Relaxed point defects in Cs2In2Sb3 (P21/c)

Each is one defect in a periodic cell, named by the atoms that it adds and removes. Nearby atoms may have rearranged, and its site needn't be the most stable one. Unless it was free, the lattice is the bulk crystal's, which may come from another functional.

One interstitial Ag atom (AgCs32In32Sb48, charge -1), relaxed in r2SCAN+rVV10:
113
Lattice="0 -15.1823 0 -15.9114 0 0.0306 0.2093 0 -18.0056" pbc="T T T"
Cs -13.413 -11.069 -17.814
Cs -9.946 -7.663 -17.84
Cs -10.115 -14.892 -17.743
Cs -13.288 -3.569 -17.651
Cs -14.75 -14.654 -16.163
Cs -8.716 -11.217 -16.192
Sb -5.044 -10.945 -16.158
Sb -5.146 -3.419 -16.197
Cs -14.723 -7.382 -16.061
Cs -9.068 -3.512 -16.107
Sb -2.597 -14.716 -15.948
Sb -2.519 -7.111 -15.929
Sb -0.207 -11.116 -14.957
Sb -0.212 -3.435 -14.98
Sb -7.417 -14.892 -14.881
Sb -11.546 -6.258 -14.912
In -2.786 -2.151 -14.903
In -4.933 -13.423 -14.775
Sb -11.784 -9.697 -14.753
In -2.706 -9.713 -14.837
Sb -7.297 -7.344 -14.846
In -4.861 -5.848 -14.754
Sb -11.894 -1.25 -14.807
Sb -11.788 -12.743 -14.744
Ag -12.337 -3.86 -14.073
In -6.35 -2.214 -13.885
In -6.282 -9.807 -13.811
In -1.391 -13.407 -13.685
In -1.285 -5.778 -13.685
In -9.396 -13.482 -13.257
In -14.298 -1.888 -13.276
In -14.215 -9.778 -13.193
In -9.27 -6.027 -13.228
In -12.776 -6.088 -12.261
Sb -3.925 -2.196 -12.283
In -10.694 -2.003 -12.311
In -12.852 -13.432 -12.165
Sb -3.82 -12.683 -12.203
Sb -3.87 -9.811 -12.226
In -10.645 -9.74 -12.157
Sb -3.76 -5.065 -12.202
Sb -8.243 -3.531 -12.187
Sb -8.134 -11.165 -12.091
Sb -15.348 -7.349 -12.023
Sb -15.409 -14.783 -11.939
Sb -13.016 -3.407 -11.093
Cs -6.719 -14.935 -10.986
Sb -10.505 -14.716 -10.905
Cs -6.618 -7.347 -10.936
Sb -10.427 -7.209 -10.875
Sb -13.004 -10.923 -10.828
Cs -0.767 -3.349 -10.793
Cs -0.784 -11.069 -10.748
Cs -2.354 -14.906 -9.38
Cs -2.275 -7.317 -9.407
Cs -5.63 -3.62 -9.168
Cs -5.592 -11.245 -9.11
Cs -10.087 -3.953 -8.921
Cs -9.989 -11.573 -8.821
Cs -13.371 -7.757 -8.664
Cs -13.374 -0.276 -8.717
Cs -14.924 -11.775 -7.241
Sb -5.208 -7.983 -7.184
Cs -14.94 -4.135 -7.243
Sb -5.241 -0.391 -7.163
Cs -9.055 -7.804 -7.116
Cs -9.073 -0.218 -7.103
Sb -2.699 -4.27 -6.953
Sb -2.688 -11.859 -6.916
Sb -0.311 -7.88 -6.035
Sb -0.32 -0.318 -6.05
In -2.846 -9.233 -5.881
In -2.871 -1.659 -5.888
Sb -11.79 -12.951 -5.767
Sb -7.438 -11.643 -5.807
Sb -11.919 -10.082 -5.84
In -5.018 -5.538 -5.756
Sb -11.799 -5.348 -5.785
Sb -7.464 -4.025 -5.849
Sb -11.903 -2.481 -5.809
In -4.995 -13.146 -5.719
In -6.39 -9.147 -4.841
In -6.421 -1.548 -4.812
In -1.425 -13.207 -4.703
In -1.435 -5.572 -4.707
In -14.364 -9.378 -4.337
In -14.36 -1.775 -4.33
In -9.385 -12.951 -4.153
In -9.387 -5.357 -4.189
In -10.777 -9.325 -3.305
Sb -3.964 -9.134 -3.25
Sb -3.851 -13.902 -3.173
Sb -8.324 -7.83 -3.183
Sb -3.87 -6.265 -3.2
In -12.945 -5.436 -3.164
In -10.787 -1.768 -3.227
Sb -3.978 -1.589 -3.25
In -12.921 -13.044 -3.147
Sb -8.358 -0.245 -3.12
Sb -15.483 -11.703 -3.036
Sb -15.488 -4.083 -3.009
Sb -13.093 -8.049 -2.115
Sb -13.112 -0.472 -2.08
Cs -6.691 -11.604 -1.92
Cs -6.758 -4.014 -1.914
Sb -10.571 -11.747 -1.84
Sb -10.583 -4.238 -1.84
Cs -0.828 -7.895 -1.748
Cs -0.843 -0.39 -1.708
Cs -2.377 -11.65 -0.342
Cs -2.38 -4.071 -0.329
Cs -5.683 -7.704 -0.136
Cs -5.738 -0.185 -0.14

One interstitial Ag atom (AgCs32In32Sb48, atomic moments summing to 0.4 μB), relaxed in r2SCAN+rVV10:
113
Lattice="0 -15.1823 0 -15.9114 0 0.0306 0.2093 0 -18.0056" pbc="T T T"
Cs -9.958 -15.053 -17.887
Cs -10.009 -7.422 -17.838
Cs -13.268 -11.119 -17.634
Cs -13.255 -3.564 -17.627
Cs -14.836 -14.755 -16.261
Cs -14.876 -7.325 -16.307
Sb -5.135 -10.98 -16.184
Sb -5.153 -3.376 -16.179
Cs -8.988 -11.135 -16.072
Sb -2.652 -7.116 -16.019
Cs -8.975 -3.633 -16.035
Sb -2.593 -14.678 -15.938
Sb -0.241 -3.376 -15.18
Sb -0.22 -11.044 -15.002
Sb -7.38 -14.907 -14.857
In -2.775 -9.711 -14.893
In -2.84 -2.092 -14.86
Sb -11.706 -13.59 -14.763
Sb -11.857 -8.842 -14.776
Sb -7.393 -7.309 -14.822
In -4.935 -5.818 -14.755
Sb -11.796 -1.274 -14.833
In -4.926 -13.417 -14.745
Sb -11.792 -5.971 -14.634
In -6.325 -9.8 -13.853
In -1.41 -5.782 -13.782
In -6.341 -2.192 -13.844
In -1.342 -13.364 -13.691
Ag -14.405 -4.915 -13.55
In -14.241 -1.938 -13.386
In -14.285 -9.523 -13.295
In -9.293 -13.603 -13.172
In -9.286 -6.022 -13.056
Sb -3.902 -9.804 -12.268
In -10.681 -9.658 -12.26
In -10.699 -2.021 -12.262
Sb -3.787 -12.67 -12.198
Sb -8.227 -11.141 -12.179
Sb -3.79 -5.017 -12.216
Sb -3.937 -2.159 -12.24
In -12.847 -13.511 -12.138
Sb -8.238 -3.494 -12.137
Sb -15.388 -14.874 -11.998
Sb -15.373 -7.179 -11.996
In -12.572 -6.147 -11.781
Sb -13.03 -10.895 -11.081
Sb -13.019 -3.351 -11.119
Cs -6.669 -14.927 -10.916
Cs -6.465 -7.336 -10.928
Sb -10.495 -14.76 -10.836
Cs -0.781 -10.965 -10.779
Cs -0.771 -3.365 -10.791
Sb -10.153 -7.374 -10.649
Cs -2.31 -14.891 -9.354
Cs -2.297 -7.293 -9.378
Cs -5.632 -11.228 -9.123
Cs -5.638 -3.644 -9.115
Cs -10.067 -11.5 -8.878
Cs -10.099 -3.993 -8.886
Cs -13.348 -7.907 -8.593
Cs -13.387 -0.299 -8.648
Cs -14.942 -11.792 -7.21
Sb -5.205 -8.013 -7.166
Cs -14.948 -4.203 -7.231
Sb -5.219 -0.412 -7.176
Cs -9.06 -0.238 -7.09
Cs -9.023 -7.837 -7.007
Sb -2.694 -11.883 -6.912
Sb -2.701 -4.29 -6.925
Sb -0.314 -7.92 -6.012
Sb -0.314 -0.331 -6.013
In -2.854 -9.264 -5.867
In -2.859 -1.672 -5.877
Sb -7.465 -11.666 -5.825
Sb -11.908 -10.127 -5.789
Sb -7.476 -4.078 -5.832
Sb -11.918 -2.53 -5.811
In -5.013 -13.162 -5.73
Sb -11.796 -12.99 -5.75
In -5.02 -5.572 -5.736
Sb -11.805 -5.395 -5.744
In -6.407 -1.596 -4.851
In -6.401 -9.186 -4.833
In -1.438 -13.212 -4.676
In -1.449 -5.613 -4.687
In -14.355 -9.417 -4.314
In -14.359 -1.826 -4.315
In -9.39 -12.98 -4.149
In -9.396 -5.388 -4.144
In -10.779 -1.78 -3.264
Sb -3.993 -1.595 -3.252
Sb -3.876 -13.911 -3.18
In -10.778 -9.372 -3.242
Sb -3.991 -9.185 -3.24
Sb -8.338 -7.867 -3.152
Sb -3.891 -6.317 -3.183
Sb -8.332 -0.28 -3.172
In -12.932 -13.074 -3.125
In -12.939 -5.473 -3.123
Sb -15.478 -11.723 -2.983
Sb -15.488 -4.13 -2.987
Sb -13.103 -8.093 -2.074
Sb -13.097 -0.51 -2.076
Cs -6.741 -11.625 -1.926
Cs -6.75 -4.017 -1.925
Sb -10.577 -11.813 -1.811
Cs -0.867 -7.982 -1.838
Sb -10.581 -4.212 -1.815
Cs -0.853 -0.418 -1.773
Cs -2.42 -11.651 -0.366
Cs -2.458 -4.078 -0.39
Cs -5.795 -7.756 -0.141
Cs -5.732 -0.141 -0.135

One interstitial Cu atom (Cs32CuIn32Sb48, charge +1), relaxed in r2SCAN+rVV10:
113
Lattice="0 -15.1823 0 -15.9114 0 0.0306 0.2093 0 -18.0056" pbc="T T T"
Cs -9.914 -15.029 -17.887
Cs -9.963 -7.446 -17.881
Cs -13.253 -11.02 -17.685
Cs -13.312 -3.522 -17.648
Cs -14.697 -14.599 -16.476
Sb -5.073 -11.007 -16.157
Cs -14.847 -7.187 -16.224
Sb -5.215 -3.447 -16.172
Cs -8.93 -11.137 -16.087
Cs -9.009 -3.592 -16.088
Sb -2.464 -14.769 -15.855
Sb -2.58 -7.063 -15.911
Sb -0.189 -11.038 -15.041
Sb -0.298 -3.367 -15.022
In -2.739 -9.692 -14.872
In -2.969 -2.216 -14.878
Sb -11.816 -1.244 -14.853
Sb -7.303 -14.887 -14.824
Sb -11.659 -13.567 -14.768
Sb -11.829 -8.882 -14.81
Sb -7.364 -7.359 -14.835
Sb -11.702 -6.018 -14.754
In -4.821 -13.422 -14.697
In -4.927 -5.869 -14.707
Cu -0.794 -0.813 -13.979
In -6.286 -9.826 -13.832
In -6.375 -2.218 -13.823
In -1.339 -5.748 -13.66
In -1.284 -13.251 -13.624
In -14.211 -1.948 -13.362
In -14.26 -9.565 -13.298
In -9.291 -6.039 -13.161
In -9.249 -13.592 -13.148
In -10.692 -9.626 -12.26
In -10.688 -2.022 -12.291
In -12.784 -13.503 -12.154
Sb -3.731 -12.636 -12.152
Sb -3.87 -9.775 -12.244
Sb -3.792 -5.087 -12.172
Sb -8.268 -3.548 -12.158
Sb -3.953 -2.227 -12.21
Sb -8.225 -11.107 -12.15
In -12.835 -5.925 -12.133
Sb -15.381 -7.253 -11.979
Sb -15.389 -14.835 -11.935
Sb -13.018 -10.912 -11.068
Sb -13.025 -3.285 -11.124
Cs -6.623 -14.925 -10.888
Cs -6.655 -7.385 -10.901
Sb -10.465 -14.784 -10.835
Sb -10.494 -7.185 -10.824
Cs -0.762 -10.902 -10.665
Cs -0.773 -3.387 -10.746
Cs -2.309 -14.908 -9.321
Cs -2.303 -7.283 -9.325
Cs -5.613 -11.226 -9.097
Cs -5.658 -3.671 -9.093
Cs -10.076 -11.537 -8.86
Cs -10.105 -3.933 -8.872
Cs -13.386 -7.875 -8.612
Cs -13.369 -0.269 -8.615
Cs -14.944 -11.792 -7.172
Sb -5.221 -8.005 -7.165
Cs -14.96 -4.186 -7.192
Sb -5.213 -0.421 -7.166
Cs -9.056 -7.823 -7.069
Cs -9.048 -0.226 -7.07
Sb -2.694 -11.888 -6.906
Sb -2.705 -4.29 -6.912
Sb -0.317 -7.925 -6.001
Sb -0.313 -0.328 -6.001
In -2.86 -9.266 -5.869
In -2.854 -1.676 -5.862
Sb -7.468 -11.67 -5.825
Sb -11.913 -10.118 -5.793
Sb -7.483 -4.08 -5.828
Sb -11.908 -2.517 -5.8
In -5.017 -13.166 -5.727
Sb -11.792 -12.983 -5.737
In -5.025 -5.57 -5.724
Sb -11.8 -5.383 -5.749
In -6.406 -9.189 -4.839
In -6.409 -1.602 -4.849
In -1.443 -13.209 -4.668
In -1.45 -5.62 -4.679
In -14.356 -9.414 -4.302
In -14.346 -1.821 -4.311
In -9.384 -12.982 -4.139
In -9.398 -5.392 -4.14
In -10.773 -9.367 -3.252
In -10.756 -1.776 -3.258
Sb -3.882 -13.917 -3.177
Sb -3.99 -9.194 -3.245
Sb -8.328 -7.868 -3.161
Sb -3.885 -6.327 -3.18
Sb -4.003 -1.6 -3.245
Sb -8.31 -0.276 -3.156
In -12.929 -13.066 -3.116
In -12.944 -5.46 -3.132
Sb -15.479 -11.726 -2.973
Sb -15.492 -4.124 -2.989
Sb -13.095 -8.072 -2.084
Sb -13.079 -0.506 -2.078
Cs -6.736 -11.623 -1.924
Cs -6.761 -4.031 -1.942
Sb -10.571 -11.805 -1.81
Cs -0.846 -7.981 -1.78
Sb -10.591 -4.212 -1.815
Cs -0.845 -0.437 -1.823
Cs -2.405 -11.697 -0.368
Cs -2.456 -4.057 -0.396
Cs -5.717 -7.764 -0.125
Cs -5.656 -0.145 -0.093

One interstitial Cu atom (Cs32CuIn32Sb48, charge -1), relaxed in r2SCAN+rVV10:
113
Lattice="0 -15.1823 0 -15.9114 0 0.0306 0.2093 0 -18.0056" pbc="T T T"
Cs -13.416 -11.068 -17.818
Cs -10.029 -7.58 -17.756
Cs -10.131 -14.907 -17.715
Cs -13.284 -3.566 -17.562
Cs -8.736 -11.165 -16.194
Sb -5.143 -3.4 -16.169
Cs -14.72 -14.662 -16.126
Sb -5.051 -10.952 -16.143
Cs -9.036 -3.463 -16.081
Cs -14.72 -7.376 -16.031
Sb -2.591 -14.716 -15.932
Sb -2.549 -7.114 -15.912
Sb -0.244 -3.472 -14.974
Sb -7.413 -14.89 -14.869
Sb -0.212 -11.109 -14.94
Sb -11.627 -5.94 -14.873
In -2.786 -2.144 -14.873
In -4.927 -13.424 -14.757
Sb -11.783 -12.715 -14.756
In -2.717 -9.717 -14.824
Sb -7.329 -7.334 -14.84
Sb -11.875 -1.362 -14.795
Sb -11.802 -9.675 -14.746
In -4.888 -5.838 -14.738
In -6.291 -9.796 -13.805
In -6.336 -2.201 -13.849
In -1.385 -13.41 -13.67
In -1.322 -5.798 -13.664
Cu -12.188 -3.75 -13.71
In -9.391 -13.463 -13.267
In -14.285 -1.959 -13.318
In -14.224 -9.766 -13.176
In -9.308 -5.998 -13.231
In -10.622 -1.988 -12.289
In -12.862 -13.438 -12.19
Sb -3.818 -12.677 -12.188
Sb -3.881 -9.803 -12.214
In -10.66 -9.728 -12.156
In -12.806 -6.051 -12.247
Sb -3.782 -5.068 -12.179
Sb -3.914 -2.197 -12.248
Sb -8.148 -11.147 -12.086
Sb -8.204 -3.54 -12.147
Sb -15.391 -14.83 -11.975
Sb -15.362 -7.336 -12.003
Sb -12.985 -3.382 -11.095
Cs -6.729 -14.922 -10.977
Sb -10.512 -14.697 -10.918
Cs -6.661 -7.338 -10.935
Sb -10.464 -7.193 -10.883
Sb -13.011 -10.937 -10.829
Cs -0.745 -3.38 -10.788
Cs -0.784 -11.062 -10.737
Cs -2.348 -14.913 -9.369
Cs -2.309 -7.323 -9.373
Cs -5.608 -11.237 -9.096
Cs -5.622 -3.632 -9.116
Cs -10.084 -3.976 -8.897
Cs -10 -11.564 -8.818
Cs -13.377 -7.777 -8.651
Cs -13.371 -0.272 -8.717
Cs -14.937 -11.776 -7.219
Sb -5.231 -7.99 -7.153
Cs -14.957 -4.161 -7.208
Cs -9.066 -7.81 -7.074
Sb -5.245 -0.4 -7.15
Cs -9.072 -0.233 -7.086
Sb -2.698 -11.871 -6.913
Sb -2.702 -4.289 -6.913
Sb -0.327 -7.899 -6.01
Sb -0.322 -0.336 -6.043
In -2.867 -9.251 -5.861
In -2.877 -1.67 -5.873
Sb -11.801 -12.965 -5.758
Sb -7.45 -11.648 -5.795
Sb -11.927 -10.095 -5.812
Sb -7.472 -4.051 -5.813
Sb -11.913 -2.49 -5.794
In -5.006 -13.152 -5.711
In -5.021 -5.554 -5.717
Sb -11.807 -5.358 -5.749
In -6.413 -9.153 -4.809
In -6.427 -1.564 -4.799
In -1.434 -13.224 -4.704
In -1.437 -5.595 -4.667
In -14.373 -9.393 -4.318
In -14.367 -1.79 -4.311
In -9.397 -12.963 -4.147
In -9.399 -5.371 -4.145
In -10.794 -9.34 -3.266
Sb -3.855 -13.908 -3.167
Sb -3.983 -9.164 -3.229
Sb -3.874 -6.294 -3.166
In -10.791 -1.769 -3.215
Sb -3.985 -1.593 -3.237
In -12.933 -13.063 -3.138
Sb -8.347 -7.846 -3.133
In -12.949 -5.437 -3.126
Sb -8.361 -0.253 -3.111
Sb -15.495 -11.723 -3.032
Sb -15.492 -4.093 -2.979
Sb -13.112 -8.057 -2.094
Sb -13.117 -0.487 -2.063
Cs -6.72 -11.632 -1.912
Cs -6.766 -4.024 -1.892
Sb -10.585 -11.773 -1.828
Sb -10.594 -4.227 -1.807
Cs -0.835 -7.934 -1.716
Cs -0.838 -0.389 -1.697
Cs -2.388 -11.668 -0.319
Cs -2.397 -4.076 -0.315
Cs -5.715 -7.727 -0.11
Cs -5.74 -0.177 -0.123

One interstitial Cu atom (Cs32CuIn32Sb48, atomic moments summing to 0.4 μB), relaxed in r2SCAN+rVV10:
113
Lattice="0 -15.1823 0 -15.9114 0 0.0306 0.2093 0 -18.0056" pbc="T T T"
Cs -13.427 -11.07 -17.842
Cs -10.041 -7.576 -17.763
Cs -10.128 -14.924 -17.739
Cs -13.346 -3.57 -17.67
Cs -8.712 -11.178 -16.223
Sb -5.123 -3.39 -16.171
Cs -14.721 -14.669 -16.138
Sb -5.045 -10.942 -16.14
Cs -8.943 -3.484 -16.134
Cs -14.726 -7.408 -16.026
Sb -2.583 -14.714 -15.932
Sb -2.547 -7.115 -15.915
Sb -0.241 -3.487 -14.988
Sb -7.409 -14.875 -14.871
Sb -0.212 -11.12 -14.935
Sb -7.331 -7.331 -14.852
Sb -11.635 -5.807 -14.877
In -2.775 -2.141 -14.876
In -4.917 -13.416 -14.757
In -2.712 -9.717 -14.818
Sb -11.887 -1.508 -14.821
Sb -11.775 -12.71 -14.749
Sb -11.807 -9.756 -14.729
In -4.885 -5.832 -14.744
In -6.313 -2.178 -13.857
In -6.283 -9.788 -13.805
In -1.391 -13.411 -13.668
In -1.328 -5.801 -13.665
Cu -12.273 -3.744 -13.585
In -9.356 -13.436 -13.253
In -14.354 -1.962 -13.305
In -14.245 -9.79 -13.157
In -9.285 -5.974 -13.239
In -10.598 -2.009 -12.285
In -12.869 -13.422 -12.173
Sb -3.821 -12.681 -12.18
Sb -3.876 -9.806 -12.208
In -12.824 -6.067 -12.216
Sb -3.784 -5.065 -12.184
Sb -8.182 -3.531 -12.152
Sb -3.899 -2.194 -12.25
Sb -8.139 -11.128 -12.068
In -10.658 -9.737 -12.135
Sb -15.38 -14.83 -11.973
Sb -15.366 -7.342 -12.005
Sb -12.999 -3.374 -11.063
Cs -6.716 -14.929 -10.958
Sb -10.529 -14.714 -10.955
Cs -6.659 -7.344 -10.926
Sb -10.471 -7.181 -10.914
Sb -13.013 -10.937 -10.807
Cs -0.805 -11.07 -10.696
Cs -0.772 -3.404 -10.735
Cs -2.344 -14.913 -9.354
Cs -2.31 -7.322 -9.359
Cs -5.6 -11.236 -9.082
Cs -5.618 -3.625 -9.109
Cs -10.053 -3.979 -8.879
Cs -9.99 -11.605 -8.801
Cs -13.365 -0.236 -8.669
Cs -13.365 -7.778 -8.624
Cs -14.942 -11.765 -7.186
Sb -5.233 -7.99 -7.156
Cs -14.96 -4.161 -7.19
Cs -9.064 -7.822 -7.078
Sb -5.247 -0.398 -7.148
Cs -9.071 -0.239 -7.068
Sb -2.701 -11.87 -6.909
Sb -2.706 -4.283 -6.926
Sb -0.324 -7.899 -6.015
Sb -0.326 -0.33 -6.041
In -2.867 -9.249 -5.864
In -2.877 -1.668 -5.874
Sb -11.799 -12.964 -5.753
Sb -7.452 -11.645 -5.794
Sb -11.919 -10.095 -5.812
Sb -11.801 -5.36 -5.756
Sb -7.471 -4.042 -5.82
Sb -11.913 -2.493 -5.796
In -5.009 -13.151 -5.708
In -5.024 -5.551 -5.724
In -6.412 -9.151 -4.81
In -6.424 -1.561 -4.798
In -1.44 -13.219 -4.7
In -1.447 -5.596 -4.687
In -14.369 -9.388 -4.32
In -14.369 -1.785 -4.318
In -9.396 -5.365 -4.151
In -9.394 -12.961 -4.143
In -10.788 -9.338 -3.267
Sb -3.858 -13.904 -3.166
Sb -3.982 -9.161 -3.235
Sb -3.874 -6.292 -3.176
In -10.791 -1.772 -3.22
Sb -3.985 -1.589 -3.24
In -12.938 -13.057 -3.14
Sb -8.347 -7.839 -3.137
In -12.953 -5.441 -3.142
Sb -8.362 -0.254 -3.11
Sb -15.5 -11.715 -3.036
Sb -15.499 -4.095 -3.009
Sb -13.108 -8.055 -2.097
Sb -13.117 -0.482 -2.072
Cs -6.715 -11.624 -1.92
Cs -6.763 -4.027 -1.913
Sb -10.588 -11.772 -1.827
Sb -10.599 -4.23 -1.812
Cs -0.837 -7.921 -1.736
Cs -0.843 -0.379 -1.716
Cs -2.392 -11.655 -0.336
Cs -2.402 -4.071 -0.343
Cs -5.707 -7.72 -0.127
Cs -5.737 -0.169 -0.134

One interstitial N atom (Cs32In32NSb48, charge -3), loosely relaxed in r2SCAN+rVV10:
113
Lattice="0 -15.1823 0 -15.9114 0 0.0306 0.2093 0 -18.0056" pbc="T T T"
Cs -9.997 -15.076 -17.942
Cs -9.918 -7.391 -17.84
Cs -13.277 -11.276 -17.699
Cs -13.254 -3.529 -17.703
Sb -5.446 -3.516 -16.416
Sb -2.821 -14.756 -16.187
Sb -5.155 -10.922 -16.184
Cs -14.822 -7.237 -16.22
Cs -8.964 -11.219 -16.097
Cs -9.146 -3.685 -16.096
Sb -2.598 -7.043 -15.97
Cs -14.958 -14.863 -15.905
Sb -0.229 -10.973 -15.063
Sb -7.447 -14.973 -14.866
In -2.801 -9.638 -14.893
Sb -0.044 -3.433 -14.883
In -5.046 -13.431 -14.842
Sb -11.821 -8.943 -14.815
Sb -7.376 -7.355 -14.811
In -4.963 -5.762 -14.825
Sb -11.69 -1.341 -14.758
Sb -11.687 -13.654 -14.745
Sb -11.708 -6.078 -14.706
In -1.926 -1.383 -14.16
In -1.711 -13.175 -14.037
In -6.235 -2.286 -14.023
In -6.368 -9.813 -13.819
In -1.317 -5.744 -13.736
N -0.698 -14.929 -13.356
In -14.251 -9.594 -13.295
In -13.98 -2.201 -13.161
In -9.3 -13.639 -13.139
In -9.276 -6.04 -13.113
Sb -3.909 -12.633 -12.252
Sb -3.936 -9.772 -12.259
In -10.676 -9.716 -12.267
Sb -3.75 -5.058 -12.277
Sb -3.902 -2.216 -12.273
Sb -8.121 -3.575 -12.155
In -10.566 -2.081 -12.156
In -12.855 -13.622 -12.129
Sb -8.23 -11.188 -12.121
In -12.789 -6.016 -12.073
Sb -15.402 -7.284 -12.013
Sb -15.276 -0.03 -11.816
Sb -13.013 -10.983 -11.097
Cs -6.666 -15.046 -10.969
Cs -0.765 -11.161 -10.857
Cs -6.588 -7.317 -10.92
Sb -12.827 -3.463 -10.903
Sb -10.477 -14.771 -10.789
Sb -10.439 -7.31 -10.806
Cs -0.671 -3.541 -10.69
Cs -2.325 -14.907 -9.424
Cs -2.295 -7.323 -9.326
Cs -5.624 -11.242 -9.118
Cs -5.578 -3.634 -9.114
Cs -13.518 -7.94 -8.781
Cs -10.161 -11.454 -8.708
Cs -10.105 -4.205 -8.656
Cs -13.347 -0.298 -8.513
Cs -8.869 -7.892 -7.153
Sb -5.236 -0.383 -7.204
Cs -14.822 -11.635 -7.055
Sb -5.166 -7.997 -7.14
Cs -14.78 -4.309 -7.084
Cs -9.142 -0.352 -7.098
Sb -2.662 -11.84 -6.941
Sb -2.657 -4.251 -6.932
Sb -0.331 -0.268 -6.012
Sb -11.797 -13.158 -5.862
Sb -0.32 -7.861 -5.945
Sb -7.485 -4.096 -5.869
In -2.86 -1.62 -5.905
In -4.995 -13.135 -5.757
Sb -7.432 -11.62 -5.841
Sb -11.921 -9.442 -5.751
In -2.827 -9.241 -5.831
Sb -11.897 -6.306 -5.757
Sb -11.938 -2.506 -5.833
In -4.992 -5.539 -5.737
In -6.442 -1.575 -4.871
In -6.391 -9.157 -4.789
In -1.433 -13.152 -4.68
In -1.442 -5.541 -4.656
In -14.263 -1.742 -4.374
In -9.474 -12.958 -4.293
In -9.539 -5.483 -4.291
In -14.334 -9.244 -4.184
In -10.831 -1.708 -3.383
In -12.917 -13.056 -3.291
Sb -4.002 -1.587 -3.284
Sb -3.895 -13.898 -3.194
In -10.78 -9.271 -3.163
Sb -3.973 -9.13 -3.208
Sb -3.873 -6.248 -3.161
In -12.967 -5.501 -3.209
Sb -8.362 -0.229 -3.227
Sb -8.284 -7.815 -3.1
Sb -15.466 -11.662 -2.999
Sb -15.487 -4.071 -2.994
Cs -6.86 -4.07 -2.065
Sb -13.115 -0.442 -2.058
Cs -6.785 -11.643 -1.965
Sb -10.63 -4.213 -1.955
Sb -10.578 -11.807 -1.89
Sb -13.126 -8.036 -1.853
Cs -0.824 -0.364 -1.816
Cs -0.878 -7.859 -1.734
Cs -2.431 -11.645 -0.398
Cs -5.938 -0.295 -0.231
Cs -5.756 -7.649 -0.128
Cs -2.436 -3.824 -0.137

One interstitial N atom (Cs32In32NSb48, charge -1), loosely relaxed in r2SCAN+rVV10:
113
Lattice="0 -15.1823 0 -15.9114 0 0.0306 0.2093 0 -18.0056" pbc="T T T"
Cs -9.919 -15.027 -17.858
Cs -9.959 -7.418 -17.854
Cs -13.275 -3.496 -17.651
Cs -13.266 -11.1 -17.618
N -3.854 -2.684 -16.724
Sb -5.55 -3.7 -16.316
Cs -14.819 -14.781 -16.18
Cs -14.834 -7.204 -16.2
Sb -5.089 -10.938 -16.126
Cs -8.911 -11.159 -16.049
Cs -9.181 -3.548 -16.048
Sb -2.476 -14.519 -15.88
Sb -2.576 -7.116 -15.916
In -2.657 -2.047 -15.069
Sb -0.16 -11.022 -14.954
Sb -0.122 -3.451 -15.007
Sb -7.32 -14.904 -14.846
In -2.723 -9.704 -14.824
Sb -11.793 -8.866 -14.781
Sb -7.425 -7.4 -14.781
Sb -11.824 -1.23 -14.772
Sb -11.687 -13.55 -14.728
In -4.868 -13.399 -14.72
Sb -11.712 -6.004 -14.714
In -4.947 -5.941 -14.705
In -6.394 -2.322 -13.937
In -6.296 -9.822 -13.783
In -1.308 -5.744 -13.717
In -1.273 -13.312 -13.616
In -14.229 -9.532 -13.273
In -14.244 -1.972 -13.28
In -9.253 -13.609 -13.164
In -9.292 -5.998 -13.12
Sb -3.917 -2.233 -12.486
Sb -3.745 -12.633 -12.156
Sb -3.873 -9.77 -12.205
In -10.65 -9.618 -12.233
Sb -3.747 -5.086 -12.235
In -10.708 -2.009 -12.216
In -12.804 -13.479 -12.096
Sb -8.212 -11.144 -12.115
In -12.83 -5.901 -12.086
Sb -8.269 -3.508 -12.125
Sb -15.378 -7.229 -11.967
Sb -15.335 -14.834 -11.937
Cs -6.591 -14.995 -10.994
Sb -12.982 -10.87 -11.038
Sb -13.025 -3.289 -11.02
Cs -6.629 -7.341 -10.908
Sb -10.446 -14.746 -10.812
Sb -10.476 -7.183 -10.791
Cs -0.809 -3.34 -10.816
Cs -0.732 -10.938 -10.744
Cs -2.312 -14.897 -9.402
Cs -2.318 -7.297 -9.364
Cs -5.585 -3.598 -9.202
Cs -5.619 -11.265 -9.113
Cs -10.085 -3.947 -8.86
Cs -10.055 -11.511 -8.847
Cs -13.407 -7.842 -8.632
Cs -13.363 -0.243 -8.632
Cs -14.945 -11.772 -7.204
Sb -5.225 -8.016 -7.175
Cs -14.961 -4.149 -7.247
Sb -5.219 -0.376 -7.219
Cs -9.05 -7.807 -7.079
Cs -9.057 -0.215 -7.095
Sb -2.698 -4.281 -6.959
Sb -2.685 -11.874 -6.902
Sb -0.331 -7.896 -6.017
Sb -0.317 -0.298 -6.037
In -2.869 -9.257 -5.861
Sb -7.471 -4.06 -5.885
In -2.862 -1.652 -5.927
Sb -7.46 -11.657 -5.813
Sb -11.926 -10.083 -5.8
In -5.022 -5.561 -5.772
Sb -11.82 -5.37 -5.768
Sb -11.923 -2.502 -5.817
In -5.005 -13.152 -5.725
Sb -11.797 -12.949 -5.741
In -6.403 -1.574 -4.893
In -6.416 -9.171 -4.826
In -1.435 -13.204 -4.658
In -1.45 -5.58 -4.701
In -14.375 -9.378 -4.309
In -14.371 -1.785 -4.325
In -9.398 -5.365 -4.187
In -9.382 -12.974 -4.143
In -10.784 -9.341 -3.254
In -10.784 -1.745 -3.27
Sb -3.98 -1.606 -3.313
Sb -3.874 -13.926 -3.178
Sb -4.003 -9.158 -3.235
Sb -8.342 -7.837 -3.167
Sb -3.896 -6.293 -3.215
Sb -8.314 -0.275 -3.169
In -12.936 -13.036 -3.119
In -12.947 -5.452 -3.142
Sb -15.483 -11.689 -2.978
Sb -15.483 -4.095 -3.012
Sb -13.107 -8.067 -2.07
Sb -13.11 -0.473 -2.079
Cs -6.747 -3.975 -2.014
Cs -6.703 -11.684 -1.866
Sb -10.589 -4.195 -1.852
Sb -10.573 -11.78 -1.82
Cs -0.859 -7.903 -1.763
Cs -0.898 -0.449 -1.682
Cs -2.414 -11.578 -0.349
Cs -2.38 -4.178 -0.342
Cs -5.755 -7.666 -0.102
Cs -5.517 -0.409 -0.001
